Relaxed structures from a DFT study of the Σ67 (337)[1-10] symmetric tilt grain boundary in diamond-cubic Ge

They can include metastable forms and reference structures, such as a clean host or a free molecule. Learned potentials proposed many of the starting structures, and made any amorphous part.

One form of the boundary (Ge176), relaxed in r2SCAN:
176
Lattice="8.028 0 0 -2.007 16.428 0 0 0 31.3454" pbc="T T T"
Ge 2.005 13.633 0.009
Ge 6.024 13.651 0.025
Ge 1.994 11.151 0.142
Ge 6.035 11.169 0.152
Ge 2.003 3.849 0.79
Ge 6.025 3.829 0.795
Ge 2.005 1.437 1.004
Ge 6.022 1.407 1.017
Ge 4.014 10.419 1.35
Ge 0.001 10.393 1.406
Ge 0.012 7.955 1.798
Ge 4.002 7.984 1.779
Ge 3.998 0.745 2.234
Ge 1.984 14.731 2.185
Ge 6.043 14.753 2.203
Ge 0.016 0.775 2.257
Ge 2.023 7.176 3.022
Ge 6.005 7.167 2.994
Ge 2.008 4.715 3.066
Ge 6.017 4.706 3.065
Ge 0 13.934 3.326
Ge 4.013 14.062 3.294
Ge 4.015 11.662 3.426
Ge 0.001 11.488 3.593
Ge 4.01 4.055 4.369
Ge 0 4.157 4.414
Ge 0.003 1.632 4.617
Ge 4.009 1.567 4.592
Ge 2.093 11.335 4.877
Ge 5.937 11.331 4.874
Ge 2.081 7.28 5.511
Ge 5.947 7.279 5.493
Ge -0.002 14.666 5.634
Ge 4.017 14.684 5.649
Ge 2.002 0.719 5.765
Ge 6.024 0.732 5.761
Ge 4.015 5.845 6.145
Ge -0.002 6.049 6.192
Ge 2.01 13.412 6.285
Ge 6.018 13.406 6.283
Ge 2.702 9.491 6.385
Ge 5.33 9.486 6.38
Ge 6.016 1.447 8.125
Ge 2.009 1.467 8.127
Ge 1.33 10.111 8.334
Ge 6.701 10.11 8.33
Ge 1.936 12.509 8.535
Ge 6.092 12.508 8.536
Ge 4.014 5.349 8.64
Ge -0.004 5.363 8.645
Ge -0.006 2.803 8.775
Ge 4.019 2.798 8.798
Ge 4.014 13.257 9.603
Ge 0.001 13.434 9.659
Ge 4.012 15.807 9.746
Ge 0 15.909 9.799
Ge 2 6.271 9.894
Ge 6.024 6.278 9.887
Ge 1.936 8.801 10.327
Ge 6.088 8.806 10.322
Ge 2.025 16.311 11.102
Ge 6.002 16.318 11.094
Ge -0.013 2.313 11.168
Ge 4.027 2.304 11.185
Ge 4.013 9.629 11.471
Ge -0.003 9.58 11.673
Ge 0 12.128 11.793
Ge 4.012 12.127 11.795
Ge 2.004 3.068 12.29
Ge 6.024 3.095 12.3
Ge 2.007 5.511 12.296
Ge 6.02 5.53 12.285
Ge 6.023 12.783 13.048
Ge 2.003 12.776 13.058
Ge 2.01 15.227 13.279
Ge 6.019 15.235 13.271
Ge -0.006 6.245 13.542
Ge 4.018 6.256 13.526
Ge 4.014 8.696 13.815
Ge -0.001 8.67 13.948
Ge -0.001 16.025 14.447
Ge 4.015 16.022 14.448
Ge 2.005 2.065 14.506
Ge 6.022 2.064 14.504
Ge 2.028 9.374 15.144
Ge 5.999 9.38 15.149
Ge 2.005 11.812 15.302
Ge 6.023 11.818 15.288
Ge -0.003 2.777 15.697
Ge 4.016 2.795 15.681
Ge -0.014 5.259 15.825
Ge 4.027 5.277 15.815
Ge -0.004 12.6 16.467
Ge 4.018 12.579 16.463
Ge -0.001 15.021 16.69
Ge 4.016 14.991 16.677
Ge 2.007 6.009 17.022
Ge 6.02 6.035 17.079
Ge 2.019 8.444 17.452
Ge 6.009 8.473 17.47
Ge -0.022 1.675 17.875
Ge 4.037 1.697 17.858
Ge 2.023 15.683 17.907
Ge 6.005 15.653 17.93
Ge 0.016 9.261 18.667
Ge 3.998 9.252 18.695
Ge 0.004 11.722 18.738
Ge 4.013 11.713 18.739
Ge 2.008 2.366 18.967
Ge 6.021 2.494 18.998
Ge 2.006 4.766 19.099
Ge 6.02 4.94 19.265
Ge 2.011 12.373 20.042
Ge 6.021 12.271 20.086
Ge 6.018 14.796 20.29
Ge 2.012 14.861 20.265
Ge 0.084 5.097 20.547
Ge 3.928 5.093 20.55
Ge 0.074 9.149 21.166
Ge 3.94 9.148 21.184
Ge 2.004 1.744 21.322
Ge 6.023 1.762 21.307
Ge -0.003 15.696 21.433
Ge 4.019 15.709 21.438
Ge 2.006 10.583 21.818
Ge 6.023 10.379 21.865
Ge 0.003 3.022 21.955
Ge 4.011 3.016 21.957
Ge 0.691 6.942 22.053
Ge 3.319 6.937 22.057
Ge 0.005 14.981 23.798
Ge 4.012 14.961 23.799
Ge -0.68 6.318 24.002
Ge 4.691 6.317 24.006
Ge -0.071 3.92 24.208
Ge 4.085 3.919 24.208
Ge 2.007 11.079 24.313
Ge 6.025 11.065 24.318
Ge 6.027 13.625 24.448
Ge 2.002 13.63 24.471
Ge 6.02 2.994 25.332
Ge 2.007 3.171 25.276
Ge 2.009 0.621 25.419
Ge 6.021 0.519 25.471
Ge -0.003 10.15 25.56
Ge 4.021 10.157 25.567
Ge -0.067 7.622 25.995
Ge 4.085 7.627 26
Ge 0.019 0.11 26.767
Ge 3.996 0.117 26.775
Ge 6.034 14.115 26.841
Ge 1.994 14.125 26.858
Ge 2.008 6.799 27.143
Ge 6.024 6.848 27.345
Ge 2.009 4.301 27.468
Ge 6.021 4.3 27.466
Ge 0.001 10.898 27.958
Ge 4.014 10.918 27.969
Ge -0.003 13.333 27.972
Ge 4.017 13.36 27.962
Ge -0.002 3.645 28.721
Ge 4.018 3.652 28.73
Ge 0.002 1.193 28.944
Ge 4.011 1.201 28.951
Ge 2.003 10.172 29.199
Ge 6.027 10.183 29.215
Ge 2.007 7.732 29.488
Ge 6.022 7.758 29.621
Ge 2.006 0.406 30.121
Ge 6.022 0.403 30.12
Ge -0.001 14.364 30.177
Ge 4.016 14.363 30.179
Ge 0.022 7.048 30.821
Ge 3.993 7.055 30.817
Ge -0.002 4.61 30.961
Ge 4.016 4.616 30.975

One form of the boundary (Ge184), relaxed in r2SCAN:
184
Lattice="8.028 0 0 2.007 16.428 0 0 0 32.6868" pbc="T T T"
Ge 8.041 8.581 0.231
Ge 3.978 8.594 0.345
Ge 1.965 15.192 0.816
Ge 6.052 15.193 0.831
Ge 4.043 1.23 0.965
Ge 7.986 1.231 0.964
Ge 6.027 7.821 1.429
Ge 1.977 7.852 1.575
Ge 6.015 5.392 1.809
Ge 2 5.415 1.857
Ge 4.002 14.457 1.912
Ge 8.03 14.454 2.081
Ge 4.005 12.01 2.196
Ge 8.026 11.998 2.252
Ge 4.015 4.69 3.099
Ge 8.015 4.691 3.091
Ge 4.022 2.227 3.223
Ge 8.009 2.241 3.213
Ge 5.995 11.25 3.432
Ge 2.022 11.243 3.456
Ge 6.018 8.8 3.636
Ge 1.99 8.818 3.845
Ge 3.984 15.455 4.103
Ge 8.043 15.476 4.33
Ge 1.991 1.53 4.423
Ge 6.026 1.515 4.43
Ge 4.086 8.114 4.992
Ge 7.935 8.098 4.99
Ge 5.952 14.711 5.306
Ge 4.042 5.681 5.406
Ge 7.989 5.67 5.397
Ge 2.065 14.615 5.357
Ge 5.987 12.298 5.65
Ge 2.037 12.155 5.721
Ge 6.017 2.404 6.738
Ge 1.999 2.635 6.739
Ge 6.017 4.916 6.746
Ge 2.001 5.118 6.714
Ge 7.968 11.479 6.864
Ge 4.073 11.552 7.032
Ge 4.722 9.149 7.141
Ge 7.292 9.115 7.119
Ge 2.745 15.731 7.378
Ge 5.278 15.744 7.372
Ge 3.958 1.625 7.832
Ge 8.074 1.614 7.833
Ge 8.009 12.79 8.906
Ge 6.018 6.084 9.072
Ge 2.005 6.326 9.06
Ge 4.119 7.703 9.07
Ge 7.916 7.702 9.06
Ge 2.007 14.18 9.065
Ge 6.018 14.21 9.067
Ge 4.031 12.783 9.223
Ge 4.067 1.626 10.301
Ge 7.984 1.614 10.303
Ge 6.76 15.743 10.76
Ge 9.301 15.728 10.754
Ge 4.742 9.107 11.026
Ge 7.315 9.153 10.98
Ge 7.966 11.557 11.096
Ge 4.072 11.474 11.269
Ge 2.01 2.462 11.37
Ge 6.028 2.584 11.425
Ge 2.011 5.007 11.369
Ge 6.026 5.039 11.438
Ge 1.975 12.152 12.414
Ge 6.051 12.301 12.478
Ge 4.006 5.673 12.741
Ge 8.047 5.693 12.724
Ge 1.949 14.613 12.777
Ge 6.087 14.712 12.826
Ge 7.994 8.128 13.111
Ge 4.087 8.097 13.17
Ge 2.002 1.546 13.685
Ge 6.036 1.505 13.728
Ge 3.997 15.499 13.791
Ge 8.057 15.439 14.038
Ge 2.007 8.839 14.311
Ge 6.062 8.789 14.475
Ge 6.05 11.243 14.69
Ge 1.993 11.259 14.688
Ge 4.007 2.222 14.915
Ge 8.045 2.253 14.913
Ge 4.011 4.683 15.043
Ge 8.043 4.708 15.032
Ge 4.025 12.017 15.874
Ge 8.03 12.001 15.943
Ge 4.019 14.473 16.043
Ge 8.036 14.448 16.229
Ge 2.011 5.403 16.313
Ge 6.03 5.413 16.286
Ge 1.994 7.847 16.575
Ge 6.057 7.834 16.689
Ge 3.983 1.236 17.175
Ge 8.07 1.236 17.16
Ge 2.049 15.197 17.308
Ge 5.992 15.198 17.309
Ge 4.008 8.607 17.773
Ge 8.058 8.576 17.919
Ge 4.02 11.036 18.152
Ge 8.035 11.013 18.201
Ge 6.033 1.971 18.255
Ge 2.005 1.974 18.424
Ge 6.03 4.418 18.54
Ge 2.009 4.43 18.596
Ge 2.02 11.737 19.434
Ge 6.02 11.738 19.442
Ge 2.026 14.187 19.556
Ge 6.013 14.201 19.567
Ge 4.04 5.178 19.775
Ge 8.013 5.185 19.799
Ge 4.017 7.628 19.98
Ge 8.045 7.61 20.189
Ge 6.051 0.973 20.446
Ge 1.992 0.952 20.673
Ge 4.009 14.913 20.773
Ge 8.044 14.898 20.766
Ge 2.1 8.331 21.334
Ge 5.949 8.314 21.335
Ge 4.083 1.717 21.649
Ge 7.97 1.813 21.7
Ge 5.993 10.747 21.75
Ge 2.046 10.758 21.741
Ge 4.048 4.13 21.993
Ge 7.998 4.274 22.064
Ge 8.034 11.31 23.058
Ge 4.018 11.512 23.089
Ge 8.036 13.793 23.082
Ge 4.018 14.024 23.081
Ge 2.067 4.949 23.207
Ge 5.962 4.876 23.375
Ge 2.743 7.313 23.463
Ge 5.313 7.279 23.484
Ge 4.757 0.684 23.716
Ge 7.29 0.697 23.722
Ge 1.961 14.814 24.176
Ge 6.078 14.803 24.175
Ge 2.026 3.638 25.25
Ge 4.017 2.218 25.41
Ge 8.028 2.248 25.408
Ge 2.119 8.727 25.404
Ge 5.916 8.725 25.413
Ge 8.03 10.102 25.403
Ge 4.017 10.344 25.415
Ge 6.005 3.645 25.567
Ge 2.051 14.814 26.647
Ge 5.968 14.802 26.644
Ge 0.734 0.7 27.098
Ge 3.275 0.685 27.103
Ge 2.72 7.275 27.323
Ge 2.069 4.871 27.44
Ge 5.293 7.321 27.37
Ge 5.963 4.954 27.613
Ge 8.024 11.421 27.713
Ge 8.025 13.966 27.713
Ge 4.009 11.389 27.782
Ge 4.007 13.844 27.769
Ge 3.984 4.127 28.822
Ge 8.06 4.276 28.757
Ge 8.086 1.815 29.12
Ge 1.988 10.735 29.067
Ge 6.029 10.755 29.084
Ge 3.948 1.716 29.17
Ge 2.041 8.3 29.455
Ge 5.948 8.331 29.513
Ge 8.033 14.882 30.028
Ge 6.038 0.929 30.134
Ge 3.999 14.923 30.071
Ge 1.978 0.989 30.381
Ge 8.028 7.589 30.655
Ge 3.973 7.639 30.819
Ge 3.985 5.185 31.033
Ge 8.042 5.169 31.032
Ge 1.99 14.175 31.256
Ge 6.029 14.206 31.258
Ge 1.992 11.72 31.376
Ge 6.024 11.745 31.386
Ge 6.01 4.411 32.217
Ge 2.005 4.427 32.286
Ge 6.016 1.955 32.386
Ge 1.999 1.98 32.572
Ge 4.005 11.016 32.629
Ge 8.024 11.025 32.656

One form of the boundary (Ge184), relaxed in r2SCAN:
184
Lattice="8.028 0 0 2.007 16.428 0 0 0 32.7309" pbc="T T T"
Ge 8.049 8.574 0.256
Ge 3.995 8.605 0.387
Ge 2.035 15.195 0.846
Ge 5.994 15.195 0.85
Ge 4.041 1.233 1.008
Ge 8 1.233 1.013
Ge 6.04 7.823 1.472
Ge 1.986 7.854 1.602
Ge 2.006 5.415 1.877
Ge 6.021 5.396 1.862
Ge 8.032 14.436 1.932
Ge 4.012 14.476 2.102
Ge 4.02 12.016 2.266
Ge 8.026 11.995 2.25
Ge 4.013 4.693 3.137
Ge 8.029 4.694 3.13
Ge 4.038 2.228 3.267
Ge 8.006 2.243 3.26
Ge 6.022 11.234 3.475
Ge 2.011 11.257 3.484
Ge 6.033 8.778 3.689
Ge 1.99 8.841 3.865
Ge 8.055 15.442 4.115
Ge 3.997 15.492 4.353
Ge 1.999 1.541 4.457
Ge 6.033 1.505 4.485
Ge 4.065 8.127 5.028
Ge 7.969 8.095 5.038
Ge 6.086 14.701 5.312
Ge 4.006 5.691 5.445
Ge 8.034 5.67 5.439
Ge 1.951 14.609 5.363
Ge 6.038 12.295 5.686
Ge 2.006 12.156 5.755
Ge 6.018 5.035 6.75
Ge 2.008 2.453 6.796
Ge 6.023 2.58 6.77
Ge 2.006 5.002 6.793
Ge 7.975 11.469 6.971
Ge 4.08 11.577 7.011
Ge 7.295 9.106 7.165
Ge 4.716 9.16 7.179
Ge 6.754 15.728 7.372
Ge 9.306 15.718 7.378
Ge 4.065 1.605 7.874
Ge 7.982 1.6 7.873
Ge 6.01 6.107 9.112
Ge 2.001 6.299 9.112
Ge 4.103 7.713 9.112
Ge 7.919 7.698 9.112
Ge 8.005 12.651 9.112
Ge 4.026 12.928 9.112
Ge 1.886 14.172 9.112
Ge 6.127 14.204 9.112
Ge 4.065 1.605 10.35
Ge 7.982 1.6 10.351
Ge 9.306 15.718 10.846
Ge 6.754 15.728 10.852
Ge 4.716 9.16 11.045
Ge 7.295 9.106 11.059
Ge 4.08 11.577 11.213
Ge 7.975 11.469 11.253
Ge 2.008 2.453 11.428
Ge 2.006 5.002 11.431
Ge 6.023 2.58 11.454
Ge 6.018 5.035 11.474
Ge 2.006 12.156 12.469
Ge 6.038 12.295 12.537
Ge 4.006 5.691 12.779
Ge 8.034 5.67 12.785
Ge 1.951 14.609 12.861
Ge 6.086 14.701 12.912
Ge 4.065 8.127 13.195
Ge 7.969 8.095 13.186
Ge 6.033 1.505 13.739
Ge 1.999 1.541 13.767
Ge 3.997 15.492 13.871
Ge 8.055 15.442 14.109
Ge 1.99 8.841 14.359
Ge 6.033 8.778 14.534
Ge 6.022 11.234 14.749
Ge 2.011 11.257 14.74
Ge 4.038 2.228 14.957
Ge 8.006 2.243 14.964
Ge 4.013 4.693 15.087
Ge 8.029 4.694 15.093
Ge 4.02 12.016 15.958
Ge 8.026 11.995 15.973
Ge 4.012 14.476 16.122
Ge 2.006 5.415 16.347
Ge 8.032 14.436 16.292
Ge 6.021 5.396 16.361
Ge 1.986 7.854 16.622
Ge 6.04 7.823 16.752
Ge 4.041 1.233 17.216
Ge 8 1.233 17.211
Ge 2.035 15.195 17.378
Ge 5.994 15.195 17.374
Ge 3.995 8.605 17.837
Ge 8.049 8.574 17.968
Ge 4.014 11.032 18.228
Ge 8.029 11.013 18.242
Ge 2.003 1.992 18.298
Ge 6.023 1.952 18.468
Ge 2.009 4.433 18.616
Ge 6.015 4.412 18.632
Ge 2.006 11.734 19.496
Ge 6.022 11.735 19.502
Ge 2.029 14.185 19.625
Ge 5.997 14.2 19.633
Ge 4.013 5.194 19.841
Ge 8.024 5.171 19.849
Ge 4.002 7.65 20.055
Ge 8.045 7.588 20.23
Ge 1.98 0.986 20.481
Ge 6.038 0.936 20.719
Ge 8.036 14.888 20.822
Ge 4.002 14.923 20.85
Ge 2.066 8.333 21.403
Ge 5.97 8.301 21.394
Ge 3.949 1.727 21.677
Ge 8.084 1.819 21.729
Ge 6.029 10.737 21.81
Ge 2.001 10.758 21.805
Ge 3.997 4.133 22.052
Ge 8.029 4.272 22.121
Ge 4.017 11.393 23.115
Ge 4.012 13.848 23.136
Ge 8.029 11.426 23.158
Ge 8.027 13.975 23.161
Ge 2.06 4.959 23.336
Ge 5.955 4.851 23.376
Ge 2.74 7.322 23.53
Ge 5.319 7.268 23.544
Ge 0.729 0.71 23.744
Ge 3.281 0.7 23.738
Ge 2.053 14.828 24.239
Ge 5.97 14.823 24.239
Ge 3.908 2.224 25.477
Ge 8.149 2.256 25.477
Ge 6.009 3.5 25.477
Ge 2.03 3.777 25.477
Ge 2.116 8.73 25.477
Ge 5.932 8.715 25.477
Ge 8.034 10.129 25.477
Ge 4.025 10.321 25.477
Ge 2.053 14.828 26.716
Ge 5.97 14.823 26.716
Ge 0.729 0.71 27.211
Ge 3.281 0.7 27.217
Ge 2.74 7.322 27.424
Ge 5.319 7.268 27.41
Ge 5.955 4.851 27.579
Ge 2.06 4.959 27.619
Ge 4.017 11.393 27.839
Ge 8.029 11.426 27.797
Ge 4.012 13.848 27.819
Ge 8.027 13.975 27.793
Ge 8.029 4.272 28.834
Ge 3.997 4.133 28.903
Ge 6.029 10.737 29.144
Ge 8.084 1.819 29.226
Ge 2.001 10.758 29.15
Ge 3.949 1.727 29.277
Ge 2.066 8.333 29.551
Ge 5.97 8.301 29.561
Ge 4.002 14.923 30.105
Ge 8.036 14.888 30.133
Ge 6.038 0.936 30.236
Ge 1.98 0.986 30.474
Ge 8.045 7.588 30.725
Ge 4.002 7.65 30.9
Ge 4.013 5.194 31.114
Ge 8.024 5.171 31.106
Ge 2.029 14.185 31.329
Ge 5.997 14.2 31.322
Ge 2.006 11.734 31.459
Ge 6.022 11.735 31.452
Ge 2.009 4.433 32.339
Ge 6.015 4.412 32.323
Ge 6.023 1.952 32.487
Ge 2.003 1.992 32.657
Ge 4.014 11.032 32.727
Ge 8.029 11.013 32.713

One form of the boundary (Ge84), relaxed in r2SCAN:
84
Lattice="4.014 0 0 -2.007 16.428 0 0 0 29.7772" pbc="T T T"
Ge 0.272 9.545 0.523
Ge 0.297 12.006 0.45
Ge 0.343 2.159 0.839
Ge -1.677 16.139 1.173
Ge 2.282 8.788 1.693
Ge 2.254 6.351 1.768
Ge 0.335 15.348 2.356
Ge 0.307 12.91 2.759
Ge 0.325 3.253 3.019
Ge 0.246 5.693 3.032
Ge 2.296 9.657 3.977
Ge 2.313 12.126 3.973
Ge 2.334 2.494 4.147
Ge 2.446 0.078 4.464
Ge 0.289 9.035 5.285
Ge 0.173 6.532 5.42
Ge -1.533 16.277 5.828
Ge 2.22 3.199 6.475
Ge 2.435 12.225 6.467
Ge 2.15 5.662 6.596
Ge 0.351 10.842 7.087
Ge 0.193 1.944 7.152
Ge -1.049 14.464 7.444
Ge 1.112 14.922 8.874
Ge 1.845 6.327 8.977
Ge 3.626 0.932 9.292
Ge -0.105 10.197 9.504
Ge -0.177 7.659 9.66
Ge 1.642 1.768 10.413
Ge 1.708 4.281 10.611
Ge 1.837 11.122 10.738
Ge 1.528 13.662 10.971
Ge -0.293 4.741 11.952
Ge -0.247 7.163 12.055
Ge -0.445 14.479 12.203
Ge 1.695 0.556 12.558
Ge 1.756 7.928 13.191
Ge 1.784 10.375 13.151
Ge 3.7 1.211 13.815
Ge -0.297 3.65 14.134
Ge -0.237 11.128 14.378
Ge -0.356 13.585 14.495
Ge 1.71 4.422 15.339
Ge 1.735 6.883 15.412
Ge 1.664 14.269 15.728
Ge 3.684 0.289 16.061
Ge -0.275 7.641 16.581
Ge -0.247 10.077 16.657
Ge 1.672 1.08 17.245
Ge 1.7 3.518 17.648
Ge 1.761 10.735 17.921
Ge 1.682 13.175 17.908
Ge -0.306 4.302 18.862
Ge -0.289 6.771 18.866
Ge -0.327 13.934 19.036
Ge -0.439 16.35 19.352
Ge 1.718 7.393 20.174
Ge 1.834 9.896 20.309
Ge 3.54 0.151 20.716
Ge -0.428 4.203 21.355
Ge -0.213 13.229 21.364
Ge -0.143 10.766 21.484
Ge 1.656 5.586 21.975
Ge 1.814 14.484 22.04
Ge 3.056 1.964 22.333
Ge 0.895 1.506 23.763
Ge 0.162 10.101 23.865
Ge -1.619 15.496 24.181
Ge 2.112 6.231 24.392
Ge 2.184 8.769 24.548
Ge 0.365 14.66 25.302
Ge 0.299 12.147 25.5
Ge 0.17 5.306 25.626
Ge 0.479 2.766 25.859
Ge 2.3 11.687 26.84
Ge 2.254 9.265 26.943
Ge 2.452 1.949 27.092
Ge 0.312 15.872 27.447
Ge 0.223 6.053 28.04
Ge 0.251 8.5 28.08
Ge -1.693 15.217 28.704
Ge 2.304 12.778 29.022
Ge 2.244 5.3 29.266
Ge 2.363 2.843 29.384

One form of the boundary (Ge84), relaxed in r2SCAN:
84
Lattice="4.014 0 0 -2.007 16.428 0 0 0 29.5924" pbc="T T T"
Ge 3.334 4.002 0.455
Ge 3.317 1.537 0.575
Ge 1.426 10.544 0.919
Ge 1.277 8.093 1.23
Ge 1.309 0.793 1.751
Ge -0.724 14.786 1.838
Ge -0.711 7.333 2.456
Ge 3.309 4.892 2.796
Ge 1.434 11.651 3.075
Ge 1.28 14.099 3.079
Ge 1.291 1.668 4.021
Ge 1.291 4.128 4.034
Ge -0.562 10.878 4.18
Ge -0.574 8.474 4.602
Ge 3.294 1.04 5.31
Ge 1.187 14.976 5.438
Ge 1.465 8.292 6.007
Ge -0.63 11.675 6.445
Ge 1.306 4.203 6.557
Ge -0.848 14.103 6.583
Ge 3.249 2.798 7.141
Ge 1.391 10.498 7.2
Ge 1.72 6.44 7.624
Ge -1.291 14.621 8.96
Ge -0.193 6.732 9.062
Ge 2.812 1.97 9.509
Ge 1.732 10.28 9.564
Ge 0.706 15.897 9.673
Ge -0.351 8.973 10.189
Ge 2.484 12.518 10.436
Ge 0.753 2.793 10.757
Ge 0.429 5.267 10.996
Ge 0.518 12.843 11.843
Ge 0.619 15.267 12.037
Ge 2.488 5.982 12.272
Ge 2.893 8.418 12.5
Ge 0.698 2.003 13.151
Ge -1.378 15.99 13.185
Ge 0.839 9.219 13.728
Ge 0.674 11.675 14.008
Ge 2.7 2.711 14.39
Ge 2.571 5.142 14.541
Ge -1.327 12.426 15.252
Ge -1.31 14.891 15.372
Ge 0.581 5.884 15.716
Ge 0.73 8.335 16.026
Ge 0.698 15.635 16.547
Ge 2.731 1.642 16.634
Ge 2.718 9.095 17.252
Ge -1.302 11.536 17.592
Ge 0.727 2.329 17.875
Ge 0.573 4.778 17.871
Ge 0.716 12.3 18.83
Ge 0.716 14.76 18.817
Ge 2.569 5.55 18.976
Ge 2.581 7.954 19.398
Ge -1.287 15.388 20.106
Ge 0.82 1.452 20.234
Ge 0.542 8.136 20.804
Ge 2.637 4.753 21.242
Ge 2.855 2.325 21.379
Ge 0.701 12.225 21.353
Ge -1.242 13.63 21.937
Ge 0.616 5.93 21.997
Ge 0.287 9.988 22.42
Ge 3.298 1.807 23.756
Ge 2.2 9.696 23.858
Ge -0.805 14.458 24.306
Ge 0.275 6.148 24.36
Ge 1.301 0.531 24.47
Ge 2.358 7.455 24.985
Ge -0.477 3.91 25.233
Ge 1.254 13.635 25.553
Ge 1.578 11.161 25.792
Ge 1.489 3.586 26.639
Ge 1.388 1.161 26.833
Ge -0.481 10.446 27.068
Ge -0.886 8.01 27.297
Ge 1.309 14.425 27.948
Ge 3.385 0.438 27.982
Ge 1.168 7.209 28.524
Ge 1.333 4.754 28.805
Ge -0.693 13.718 29.186
Ge -0.564 11.286 29.337

The cleaved cell (Ge176), relaxed in r2SCAN with forces of up to 0.13 eV/Å left:
176
Lattice="8.028 0 0 -2.007 16.428 0 0 0 44.3454" pbc="T T F"
Ge 1.844 1.429 6.99
Ge 6.032 12.575 7.134
Ge 1.299 9.999 7.367
Ge 3.931 5.565 7.639
Ge 5.711 1.699 7.866
Ge 3.626 2.993 7.945
Ge -0.079 2.806 8.021
Ge -1.102 10.436 7.95
Ge 1.866 12.246 8.05
Ge -0.064 5.189 8.61
Ge 4.06 13.206 8.588
Ge -0.143 13.487 8.568
Ge -0.027 15.979 8.849
Ge 3.964 15.762 8.983
Ge 5.838 6.241 9.221
Ge 2.073 6.283 9.233
Ge 1.893 8.817 9.502
Ge 6.011 8.768 9.513
Ge 6.016 16.31 10.241
Ge 4.152 2.244 10.323
Ge 1.954 16.246 10.285
Ge 0.06 2.339 10.442
Ge 3.966 9.633 10.649
Ge -0.039 9.615 10.832
Ge 0.012 12.167 10.843
Ge 4.007 12.15 10.88
Ge 2.123 3.081 11.486
Ge 6.074 3.083 11.558
Ge 2.025 5.519 11.607
Ge 6.004 5.515 11.614
Ge 6.027 12.799 12.15
Ge 2 12.777 12.171
Ge 6.009 15.25 12.437
Ge 1.983 15.212 12.476
Ge -0.006 6.238 12.806
Ge 4.017 6.275 12.825
Ge 3.996 8.722 13.012
Ge -0.032 8.677 13.132
Ge -0.016 16.008 13.642
Ge 4.002 15.999 13.63
Ge 2.042 2.045 13.697
Ge 6.025 2.035 13.737
Ge 2.004 9.377 14.321
Ge 5.984 9.392 14.335
Ge 1.997 11.812 14.435
Ge 6.026 11.827 14.418
Ge 0.02 2.772 14.88
Ge 4.023 2.786 14.903
Ge -0.012 5.251 15.066
Ge 4.024 5.265 15.074
Ge -0.007 12.594 15.616
Ge 4.016 12.566 15.606
Ge -0.013 15.005 15.881
Ge 4.01 14.971 15.858
Ge 2.005 6.002 16.25
Ge 6.022 6.028 16.3
Ge 2.005 8.442 16.634
Ge 6 8.47 16.655
Ge -0.009 1.654 17.056
Ge 4.038 1.671 17.062
Ge 5.997 15.632 17.115
Ge 2.017 15.66 17.089
Ge 0.007 9.25 17.846
Ge 3.991 9.24 17.87
Ge 0.004 11.707 17.894
Ge 4.02 11.698 17.893
Ge 2.011 2.342 18.161
Ge 6.032 2.478 18.17
Ge 2.002 4.741 18.304
Ge 6.017 4.922 18.469
Ge 2.013 12.349 19.198
Ge 6.024 12.252 19.249
Ge 2.011 14.834 19.447
Ge 6.018 14.772 19.472
Ge 0.078 5.071 19.738
Ge 3.928 5.069 19.737
Ge 0.06 9.132 20.34
Ge 3.937 9.134 20.356
Ge 2.004 1.708 20.509
Ge 6.027 1.729 20.475
Ge -0.004 15.66 20.618
Ge 4.018 15.675 20.618
Ge 6.016 10.366 21.039
Ge 1.998 10.565 20.984
Ge -0.001 2.987 21.124
Ge 4.013 2.98 21.118
Ge 0.685 6.924 21.225
Ge 3.323 6.921 21.233
Ge 4 14.939 22.985
Ge -0.01 14.955 22.989
Ge -0.672 6.297 23.179
Ge 4.685 6.294 23.182
Ge -0.064 3.898 23.366
Ge 4.087 3.893 23.358
Ge 2.007 11.069 23.488
Ge 6.026 11.054 23.5
Ge 6.012 13.608 23.65
Ge 1.992 13.613 23.659
Ge 2.013 3.148 24.417
Ge 6.023 2.977 24.476
Ge 6.02 0.504 24.634
Ge 2.007 0.603 24.584
Ge 0.001 10.152 24.743
Ge 4.022 10.158 24.747
Ge -0.05 7.621 25.147
Ge 4.094 7.626 25.16
Ge 0.016 0.101 25.929
Ge 3.996 0.11 25.934
Ge 1.979 14.119 26.044
Ge 6.01 14.109 26.046
Ge 2.021 6.796 26.282
Ge 6.041 6.855 26.493
Ge 2.025 4.291 26.588
Ge 6.033 4.299 26.591
Ge -0.003 10.899 27.157
Ge 4.008 10.916 27.161
Ge -0.018 13.33 27.16
Ge 3.987 13.357 27.173
Ge 0.01 3.643 27.825
Ge 4.028 3.656 27.846
Ge 0.001 1.194 28.095
Ge 4.013 1.208 28.101
Ge 2.002 10.177 28.397
Ge 6.019 10.199 28.418
Ge 2.003 7.733 28.623
Ge 6.026 7.772 28.764
Ge 2.007 0.41 29.258
Ge 6.018 0.407 29.27
Ge -0.011 14.374 29.359
Ge 3.989 14.375 29.396
Ge 0.023 7.057 29.947
Ge 3.994 7.071 29.936
Ge -0.001 4.614 30.046
Ge 4.021 4.631 30.075
Ge 1.964 13.644 30.585
Ge 6.014 13.659 30.558
Ge 2.007 11.168 30.702
Ge 6.039 11.187 30.721
Ge 6.032 3.814 31.197
Ge 2 3.864 31.206
Ge 6.023 1.397 31.509
Ge 1.998 1.455 31.472
Ge 0.02 10.429 31.973
Ge 4.02 10.478 31.951
Ge 4.024 8.022 32.23
Ge 0.028 7.985 32.258
Ge 0.022 0.781 32.744
Ge 3.98 0.76 32.722
Ge 5.991 14.766 32.729
Ge 1.867 14.753 32.785
Ge 6.11 4.718 33.425
Ge 2.054 7.186 33.446
Ge 6.016 7.184 33.406
Ge 2.011 4.717 33.464
Ge 3.941 14.102 33.825
Ge -0.139 13.908 34.006
Ge 4.04 11.684 34.104
Ge 0.025 11.458 34.221
Ge 4.08 4.013 34.625
Ge 0.028 4.214 34.853
Ge 3.924 1.565 35.106
Ge 0.2 1.694 35.105
Ge 5.994 11.265 35.559
Ge 2.074 11.508 35.612
Ge 6.115 0.643 35.693
Ge 6.07 7.383 35.913
Ge 4.009 6.05 35.978
Ge 1.889 7.282 35.989
Ge 4.097 14.705 36.212
Ge 3.046 9.404 36.335
Ge 0.383 14.87 36.328
Ge 6.318 13.639 36.426
Ge 2.061 0.951 36.687
Ge -0.08 5.896 36.853
Ge 5.358 9.446 37.174
Ge 2.206 13.434 37.356
